Relaxed structures: bilayer MoCu2S4

The layers stand free in vacuum.

One layer alone (2 Cu, 1 Mo and 4 S atoms), relaxed in r2SCAN+rVV10:
7
Lattice="5.3607 0 0 0 5.3607 0 0 0 22.68" pbc="T T F"
S 1.287 1.287 12.649
S 4.074 4.074 12.649
Mo 0 0 13.939
Cu 2.68 0 13.938
Cu 0 2.68 13.938
S 4.074 1.287 15.229
S 1.287 4.074 15.229
